Relaxed surfaces of Ru8B3 (P63/mmc)

Miller indices refer to the conventional cell with roughly a = 5.6 Å, c = 9.8 Å. A slab's termination, or an adsorbate's site, needn't be the most stable one. Unless it was free, the lattice is the bulk crystal's, which may come from another functional.

A (10-10) slab (18 B and 48 Ru atoms), relaxed in r2SCAN:
66
Lattice="5.5481 0 0 0 9.8164 0 0 0 27.3164" pbc="T T F"
Ru 2.774 0.972 7.334
Ru 2.774 3.937 7.334
Ru 0 1.038 7.365
Ru 0 3.87 7.365
B 2.774 7.362 7.432
B 1.457 2.454 7.936
B 4.091 2.454 7.936
Ru 1.344 5.987 8.067
Ru 4.204 5.987 8.067
Ru 1.344 8.738 8.067
Ru 4.204 8.738 8.067
Ru 1.328 1.072 9.642
Ru 4.22 1.072 9.642
Ru 1.328 3.836 9.642
Ru 4.22 3.836 9.642
B 1.43 7.362 9.673
B 4.119 7.362 9.673
B 2.774 2.454 10.415
Ru 2.774 5.933 10.486
Ru 0 5.982 10.46
Ru 0 8.743 10.46
Ru 2.774 8.792 10.486
Ru 0 1.029 12.033
Ru 0 3.879 12.033
Ru 2.774 1.077 12.058
Ru 2.774 3.831 12.058
B 0 7.362 12.111
Ru 1.427 5.948 12.835
Ru 4.121 5.948 12.835
Ru 1.427 8.777 12.835
Ru 4.121 8.777 12.835
B 1.341 2.454 12.879
B 4.207 2.454 12.879
B 1.341 7.362 14.437
B 4.207 7.362 14.437
Ru 1.427 1.039 14.482
Ru 4.121 1.039 14.482
Ru 1.427 3.869 14.482
Ru 4.121 3.869 14.482
B 0 2.454 15.205
Ru 0 5.938 15.284
Ru 2.774 5.985 15.259
Ru 2.774 8.739 15.259
Ru 0 8.787 15.284
Ru 2.774 1.024 16.83
Ru 2.774 3.884 16.83
Ru 0 1.074 16.856
Ru 0 3.834 16.856
B 2.774 7.362 16.902
B 1.43 2.454 17.643
B 4.119 2.454 17.643
Ru 1.328 5.98 17.674
Ru 4.22 5.98 17.674
Ru 1.328 8.744 17.674
Ru 4.22 8.744 17.674
Ru 1.344 1.079 19.249
Ru 4.204 1.079 19.249
Ru 1.344 3.83 19.249
Ru 4.204 3.83 19.249
B 1.457 7.362 19.381
B 4.091 7.362 19.381
B 2.774 2.454 19.885
Ru 0 5.946 19.951
Ru 2.774 5.88 19.982
Ru 0 8.779 19.951
Ru 2.774 8.845 19.982

A (0001) slab (12 B and 32 Ru atoms), relaxed in r2SCAN:
44
Lattice="5.5481 0 0 -2.7741 4.8048 0 0 0 31.9789" pbc="T T F"
Ru 1.468 0.848 7.344
Ru 4.08 0.848 7.344
Ru 2.774 3.11 7.344
Ru 0 3.203 7.32
B 0 1.561 8.62
B -1.422 4.024 8.62
B 1.422 4.024 8.62
Ru 0 3.203 10.041
Ru 1.423 0.821 10.053
Ru 4.126 0.821 10.053
Ru 2.774 3.162 10.053
Ru 0 1.638 12.13
Ru -1.355 3.986 12.13
Ru 1.355 3.986 12.13
Ru 2.774 1.602 12.158
B 1.354 0.782 13.532
B 4.194 0.782 13.532
B 2.774 3.241 13.532
Ru 2.774 1.602 14.924
Ru 0 1.641 14.953
Ru -1.353 3.984 14.953
Ru 1.353 3.984 14.953
Ru 1.421 0.82 17.026
Ru 4.127 0.82 17.026
Ru 2.774 3.164 17.026
Ru 0 3.203 17.055
B 0 1.563 18.447
B -1.42 4.023 18.447
B 1.42 4.023 18.447
Ru 1.419 0.819 19.849
Ru 4.129 0.819 19.849
Ru 0 3.203 19.821
Ru 2.774 3.166 19.849
Ru 0 1.643 21.926
Ru 2.774 1.602 21.938
Ru -1.351 3.983 21.926
Ru 1.351 3.983 21.926
B 1.352 0.781 23.359
B 4.196 0.781 23.359
B 2.774 3.243 23.359
Ru 0 1.695 24.635
Ru -1.306 3.957 24.635
Ru 1.306 3.957 24.635
Ru 2.774 1.602 24.659

A (20-21) slab (30 B and 80 Ru atoms), relaxed in r2SCAN with the first 40 atoms held:
110
Lattice="5.5481 0 0 2.7741 20.2123 0 0 0 26.0877" pbc="T T F"
Ru 5.548 6.966 11.014
Ru 4.197 17.116 11.003
Ru 6.899 17.116 11.003
Ru 2.774 6.995 11.064
Ru 2.774 1.817 11.403
Ru 5.548 1.867 11.372
Ru 4.197 11.958 11.433
Ru 6.899 11.958 11.433
B 2.774 10.408 11.806
B 1.345 0.284 11.877
B 4.204 0.284 11.877
B 4.119 15.36 12.218
B 6.978 15.36 12.218
B 5.548 5.236 12.29
Ru 1.423 3.686 12.663
Ru 4.125 3.686 12.663
Ru 2.774 13.777 12.724
Ru 5.548 13.826 12.693
Ru 5.548 8.649 13.032
Ru 2.774 8.678 13.082
Ru 4.197 18.74 13.092
Ru 6.899 18.74 13.092
Ru 1.423 6.439 13.337
Ru 4.125 6.439 13.337
Ru 5.548 16.501 13.347
Ru 2.774 16.53 13.398
Ru 2.774 11.352 13.736
Ru 5.548 11.402 13.705
Ru 1.423 1.281 13.766
Ru 4.125 1.281 13.766
B 2.774 19.943 14.139
B 4.204 9.819 14.211
B 6.893 9.819 14.211
B 1.345 4.682 14.552
B 4.204 4.682 14.552
B 5.548 14.771 14.623
Ru 2.774 3.149 15.026
Ru 4.125 13.221 14.996
Ru 6.971 13.221 14.996
Ru 5.548 3.1 15.057
B 2.772 6.235 7.814
B 4.179 16.377 7.799
B 5.536 1.222 8.046
Ru 1.262 4.853 8.087
Ru 4.276 4.85 8.084
Ru 2.802 14.889 8.103
Ru 5.515 14.875 8.129
Ru 2.776 9.73 8.511
Ru 5.547 9.762 8.524
Ru 4.103 19.944 8.491
Ru 6.973 19.895 8.516
Ru 1.352 7.564 8.687
Ru 4.195 7.563 8.683
Ru 2.775 17.71 8.685
Ru 5.526 17.665 8.732
B 6.887 16.124 8.826
Ru 1.321 2.444 9.094
Ru 4.213 2.43 9.091
Ru 2.781 12.504 9.116
Ru 5.536 12.506 9.075
B 2.759 0.93 9.41
B 4.146 10.987 9.469
B 6.949 10.998 9.467
B 1.427 5.805 9.897
B 4.118 5.803 9.894
B 2.827 15.919 9.915
Ru 4.198 14.365 10.339
Ru 2.772 4.256 10.445
Ru 5.543 4.276 10.408
Ru 6.901 14.381 10.354
Ru 2.787 19.364 10.684
Ru 1.336 9.233 10.753
Ru 4.212 9.229 10.754
Ru 5.539 19.374 10.76
Ru 1.41 8.058 15.45
Ru 2.774 18.209 15.429
Ru 5.55 18.185 15.393
Ru 4.127 8.069 15.455
Ru 2.766 5.796 15.692
Ru 5.545 5.823 15.748
Ru 4.11 15.94 15.685
Ru 6.991 15.94 15.683
Ru 5.544 0.681 16.024
Ru 2.772 0.752 16.02
Ru 4.153 10.801 16.061
Ru 6.988 10.785 16.096
B 4.204 19.389 16.536
B 6.889 19.39 16.543
B 5.547 9.259 16.571
B 2.744 4.019 17.04
B 4.14 14.148 16.976
B 6.973 14.16 16.969
Ru 1.29 2.567 17.328
Ru 4.248 2.586 17.317
Ru 5.568 12.655 17.296
Ru 2.789 12.59 17.388
Ru 2.787 7.485 17.669
Ru 4.142 17.623 17.747
Ru 5.461 7.492 17.756
Ru 6.96 17.622 17.751
Ru 1.312 5.29 17.864
Ru 4.217 5.259 17.86
Ru 2.779 15.42 17.915
Ru 5.553 15.424 17.894
Ru 2.965 10.049 18.182
Ru 1.257 0.166 18.337
Ru 4.286 0.179 18.338
Ru 5.498 10.317 18.332
B 1.339 8.826 18.454
B 5.553 18.997 18.582

A (10-11) slab (18 B and 48 Ru atoms), relaxed in r2SCAN with the first 22 atoms held:
66
Lattice="5.5481 0 0 2.7741 10.9293 0 0 0 26.7185" pbc="T T F"
B 5.548 3.071 11.526
Ru 1.423 1.476 11.559
Ru 4.125 1.476 11.559
Ru 4.197 9.82 12.123
Ru 6.899 9.82 12.123
B 2.774 8.226 12.157
Ru 1.423 4.022 12.805
Ru 4.125 4.022 12.805
Ru 5.548 6.246 12.979
Ru 2.774 6.264 13.034
B 1.345 2.047 13.617
B 4.204 2.047 13.617
Ru 2.774 0.447 13.753
Ru 5.548 0.393 13.773
Ru 2.774 8.737 14.245
Ru 5.548 8.792 14.225
B 4.204 7.138 14.381
B 6.893 7.138 14.381
Ru 2.774 2.92 14.964
Ru 5.548 2.938 15.019
Ru 1.423 5.162 15.193
Ru 4.125 5.162 15.193
Ru 1.268 3.609 7.336
Ru 4.28 3.609 7.336
B 2.774 5.025 7.32
Ru 1.349 0.987 7.865
Ru 4.199 0.987 7.865
B 5.548 10.368 7.871
Ru 4.192 6.131 8.471
Ru 6.904 6.131 8.471
Ru 2.774 8.331 8.708
Ru 5.548 8.386 8.696
B 1.423 4.136 9.298
B 4.125 4.136 9.298
Ru 2.774 2.467 9.466
Ru 5.548 2.55 9.503
Ru 5.548 10.85 9.946
Ru 2.774 10.903 9.91
B 4.12 9.24 10.036
B 6.976 9.24 10.036
Ru 5.548 5.049 10.642
Ru 2.774 5.046 10.68
Ru 4.197 7.292 10.865
Ru 6.899 7.292 10.865
B 2.774 0.964 15.85
Ru 4.119 10.291 15.918
Ru 6.978 10.291 15.918
Ru 4.118 7.684 16.436
Ru 6.979 7.684 16.436
B 5.548 6.107 16.522
Ru 1.313 1.897 17.137
Ru 4.236 1.897 17.137
Ru 2.774 4.145 17.276
Ru 5.548 4.13 17.339
Ru 5.548 9.227 18.043
B 4.166 10.786 18.043
B 6.931 10.786 18.043
Ru 2.774 9.225 18.091
Ru 5.548 6.589 18.532
Ru 2.774 6.665 18.465
B 1.463 5.107 18.705
B 4.085 5.107 18.705
Ru 5.548 0.894 19.182
Ru 2.774 0.951 19.182
Ru 1.372 3.126 19.364
Ru 4.176 3.126 19.364
